Relaxed structures: P-3m1 MgBr2(0001) on Pnma Ca2SiO4(100)

8 cells of MgBr2(0001) on 3 of Ca2SiO4(100), with [1-100] along [010]; the film is strained by +1.8% and −0.5% in the plane and +0.1% along its normal. The learned potential PET-MAD placed the film on the substrate, for up to three pairs of terminations. DFT then relaxed up to 6 Å on each side of the interface, with the rest of the substrate held and the rest of the film rigid, and the same atoms of each slab alone.

The interface (48 Br, 48 Ca, 24 Mg, 96 O and 24 Si atoms), relaxed in r2SCAN+rVV10:
240
Lattice="0 6.7451 0 -15.2169 0 0 0 0 53.76" pbc="T T F"
Ca -12.927 5.062 7.306
Ca -7.854 5.062 7.306
Ca -2.782 5.062 7.306
O -13.689 0.314 7.663
O -8.616 0.314 7.663
O -3.544 0.314 7.663
O -13.685 3.062 7.666
O -8.613 3.062 7.666
O -3.54 3.062 7.666
Si -13.109 1.687 8.362
Si -8.037 1.687 8.362
Si -2.964 1.687 8.362
O -11.512 1.685 8.563
O -6.439 1.685 8.563
O -1.367 1.685 8.563
O -11.624 5.06 8.998
O -6.552 5.06 8.998
O -1.479 5.06 8.998
Ca -10.201 0.055 9.434
Ca -5.129 0.055 9.434
Ca -0.057 0.055 9.434
Ca -10.2 3.319 9.432
Ca -5.128 3.319 9.432
Ca -0.056 3.319 9.432
O -13.809 1.686 9.877
O -8.737 1.686 9.877
O -3.665 1.686 9.877
O -13.942 5.059 10.393
O -8.87 5.059 10.393
O -3.797 5.059 10.393
Si -12.326 5.059 10.521
Si -7.254 5.059 10.521
Si -2.182 5.059 10.521
O -11.675 3.753 11.254
O -6.603 3.753 11.254
O -1.531 3.753 11.254
O -11.676 6.364 11.256
O -6.604 6.364 11.256
O -1.532 6.364 11.256
Ca -12.646 1.687 11.825
Ca -7.573 1.687 11.825
Ca -2.501 1.687 11.825
Ca -15.164 5.059 12.523
Ca -10.091 5.059 12.523
Ca -5.019 5.059 12.523
O -14.189 0.372 13.153
O -9.117 0.372 13.153
O -4.044 0.372 13.153
O -14.189 3 13.153
O -9.117 3 13.153
O -4.044 3 13.153
Si -14.851 1.686 13.892
O -11.405 1.686 13.934
Si -9.779 1.686 13.892
O -6.332 1.686 13.934
Si -4.707 1.686 13.892
O -1.26 1.686 13.934
O -11.171 5.059 14.535
O -6.099 5.059 14.535
O -1.026 5.059 14.535
Ca -12.681 0 14.973
Ca -7.609 0 14.973
Ca -2.536 0 14.973
Ca -12.681 3.373 14.973
Ca -7.609 3.373 14.973
Ca -2.536 3.373 14.973
O -14.191 1.686 15.41
O -9.118 1.686 15.41
O -4.046 1.686 15.41
O -13.957 5.059 16.012
O -8.884 5.059 16.012
O -3.812 5.059 16.012
Si -10.511 5.059 16.054
Si -5.438 5.059 16.054
Si -0.366 5.059 16.054
O -11.173 3.745 16.793
O -6.1 3.745 16.793
O -1.028 3.745 16.793
O -11.173 6.373 16.793
O -6.1 6.373 16.793
O -1.028 6.373 16.793
Ca -10.198 1.686 17.423
Ca -5.126 1.686 17.423
Ca -0.053 1.686 17.423
Ca -12.734 5.059 18.109
Ca -7.662 5.059 18.109
Ca -2.59 5.059 18.109
O -13.709 0.372 18.739
O -8.636 0.372 18.739
O -3.564 0.372 18.739
O -13.709 3 18.739
O -8.636 3 18.739
O -3.564 3 18.739
Si -13.047 1.686 19.479
O -11.421 1.686 19.521
Si -7.974 1.686 19.479
O -6.348 1.686 19.521
Si -2.902 1.686 19.479
O -1.276 1.686 19.521
O -11.654 5.059 20.122
O -6.582 5.059 20.122
O -1.51 5.059 20.122
Ca -10.145 0 20.56
Ca -5.072 0 20.56
Ca 0 0 20.56
Ca -10.145 3.373 20.56
Ca -5.072 3.373 20.56
Ca 0 3.373 20.56
O -13.707 1.686 20.997
O -8.635 1.686 20.997
O -3.563 1.686 20.997
O -13.941 5.059 21.599
Si -12.315 5.059 21.641
O -8.869 5.059 21.599
Si -7.243 5.059 21.641
O -3.796 5.059 21.599
Si -2.17 5.059 21.641
O -11.653 3.745 22.38
O -6.581 3.745 22.38
O -1.508 3.745 22.38
O -11.653 6.373 22.38
O -6.581 6.373 22.38
O -1.508 6.373 22.38
Ca -12.627 1.686 23.01
Ca -7.555 1.686 23.01
Ca -2.483 1.686 23.01
Ca -15.182 5.06 23.705
Ca -10.112 5.06 23.701
Ca -5.038 5.06 23.702
O -14.209 0.378 24.283
O -9.136 0.38 24.288
O -4.065 0.379 24.29
O -14.208 2.997 24.282
O -9.137 2.996 24.287
O -4.064 2.996 24.289
Si -14.85 1.688 25.02
Si -9.789 1.688 25.022
Si -4.71 1.688 25.026
O -11.405 1.688 25.142
O -6.327 1.689 25.176
O -1.249 1.688 25.178
O -11.25 5.062 25.677
O -6.198 5.062 25.661
O -1.12 5.062 25.67
Ca -12.72 3.429 26.115
Ca -7.673 3.434 26.111
Ca -2.59 3.433 26.123
Ca -12.721 6.693 26.116
Ca -7.672 6.69 26.113
Ca -2.591 6.689 26.125
O -14.127 1.689 26.53
O -9.088 1.689 26.544
O -4 1.689 26.543
O -14.034 5.06 26.995
O -8.96 5.063 27.023
O -3.905 5.061 27.007
Si -10.562 5.062 27.197
Si -5.507 5.061 27.18
Si -0.418 5.061 27.186
O -11.143 3.688 27.896
O -6.102 3.699 27.883
O -1.007 3.697 27.892
O -11.145 6.434 27.898
O -6.099 6.424 27.886
O -1.004 6.426 27.894
Ca -5.367 1.69 28.177
Ca -0.25 1.69 28.177
Ca -10.364 1.689 28.26
Br -8.35 1.733 30.894
Br -10.249 5.077 30.948
Br -12.188 1.738 30.956
Br -14.078 5.076 30.98
Br -6.431 5.079 30.98
Br -2.642 5.077 31.014
Br -4.506 1.74 31.063
Br -0.755 1.744 31.125
Mg -12.152 6.195 32.406
Mg -8.351 6.183 32.406
Mg -10.254 2.89 32.457
Mg -6.467 2.914 32.491
Mg -4.551 6.166 32.488
Mg -0.744 6.174 32.497
Mg -14.034 2.905 32.551
Mg -2.643 2.932 32.595
Br -10.245 0.621 33.894
Br -6.481 0.63 33.92
Br -14.025 0.605 33.96
Br -2.656 0.609 33.994
Br -12.129 3.991 33.991
Br -8.367 3.97 33.978
Br -4.572 3.98 34.048
Br -0.723 3.995 34.064
Br -12.154 1.768 37.25
Br -8.349 1.768 37.25
Br -4.545 1.768 37.25
Br -0.741 1.768 37.25
Br -14.056 5.14 37.25
Br -10.252 5.14 37.25
Br -6.447 5.14 37.25
Br -2.643 5.14 37.25
Mg -14.056 2.892 38.741
Mg -10.252 2.892 38.741
Mg -6.447 2.892 38.741
Mg -2.643 2.892 38.741
Mg -12.154 6.265 38.741
Mg -8.349 6.265 38.741
Mg -4.545 6.265 38.741
Mg -0.741 6.265 38.741
Br -14.056 0.644 40.231
Br -10.252 0.644 40.231
Br -6.447 0.644 40.231
Br -2.643 0.644 40.231
Br -12.154 4.017 40.231
Br -8.35 4.017 40.231
Br -4.545 4.017 40.231
Br -0.741 4.017 40.231
Br -12.152 1.807 43.461
Br -8.347 1.807 43.461
Br -4.543 1.807 43.461
Br -0.739 1.807 43.461
Br -14.054 5.18 43.461
Br -10.249 5.18 43.461
Br -6.445 5.18 43.461
Br -2.641 5.18 43.461
Mg -14.056 2.936 44.949
Mg -10.252 2.936 44.949
Mg -6.447 2.936 44.949
Mg -2.643 2.936 44.949
Mg -12.154 6.308 44.949
Mg -8.35 6.308 44.949
Mg -4.545 6.308 44.949
Mg -0.741 6.308 44.949
Br -14.054 0.689 46.445
Br -10.25 0.689 46.445
Br -6.446 0.689 46.445
Br -2.641 0.689 46.445
Br -12.152 4.061 46.445
Br -8.348 4.061 46.445
Br -4.543 4.061 46.445
Br -0.739 4.061 46.445

The strained slab of P-3m1 MgBr2(0001) alone (48 Br and 24 Mg atoms), relaxed in r2SCAN+rVV10:
72
Lattice="0 6.7451 0 -15.2169 0 0 0 0 28.8" pbc="T T F"
Br -12.145 1.7 6.693
Br -8.343 1.699 6.694
Br -4.538 1.7 6.69
Br -0.734 1.699 6.691
Br -14.048 5.071 6.692
Br -10.243 5.072 6.694
Br -6.44 5.072 6.69
Br -2.634 5.073 6.691
Mg -14.051 2.829 8.189
Mg -10.245 2.83 8.19
Mg -6.44 2.83 8.187
Mg -2.637 2.83 8.186
Mg -12.148 6.201 8.189
Mg -8.342 6.2 8.192
Mg -4.539 6.203 8.186
Mg -0.734 6.202 8.188
Br -14.049 0.58 9.676
Br -10.244 0.58 9.678
Br -6.439 0.581 9.677
Br -2.636 0.581 9.673
Br -12.148 3.952 9.677
Br -8.341 3.954 9.679
Br -4.537 3.954 9.675
Br -0.735 3.954 9.675
Br -12.148 1.771 12.916
Br -8.344 1.771 12.916
Br -4.54 1.771 12.916
Br -0.736 1.771 12.916
Br -14.051 5.143 12.916
Br -10.246 5.143 12.916
Br -6.442 5.143 12.916
Br -2.638 5.143 12.916
Mg -14.051 2.895 14.406
Mg -10.246 2.895 14.406
Mg -6.442 2.895 14.406
Mg -2.638 2.895 14.406
Mg -12.149 6.268 14.406
Mg -8.344 6.268 14.406
Mg -4.54 6.268 14.406
Mg -0.736 6.268 14.406
Br -14.051 0.647 15.896
Br -10.247 0.647 15.896
Br -6.442 0.647 15.896
Br -2.638 0.647 15.896
Br -12.149 4.02 15.896
Br -8.344 4.02 15.896
Br -4.54 4.02 15.896
Br -0.736 4.02 15.896
Br -12.147 1.81 19.127
Br -8.342 1.81 19.127
Br -4.538 1.81 19.127
Br -0.734 1.81 19.127
Br -14.049 5.183 19.127
Br -10.244 5.183 19.127
Br -6.44 5.183 19.127
Br -2.636 5.183 19.127
Mg -14.051 2.939 20.614
Mg -10.246 2.939 20.614
Mg -6.442 2.939 20.614
Mg -2.638 2.939 20.614
Mg -12.149 6.311 20.614
Mg -8.344 6.311 20.614
Mg -4.54 6.311 20.614
Mg -0.736 6.311 20.614
Br -14.049 0.692 22.11
Br -10.245 0.692 22.11
Br -6.44 0.692 22.11
Br -2.636 0.692 22.11
Br -12.147 4.064 22.11
Br -8.342 4.064 22.11
Br -4.538 4.064 22.11
Br -0.734 4.064 22.11
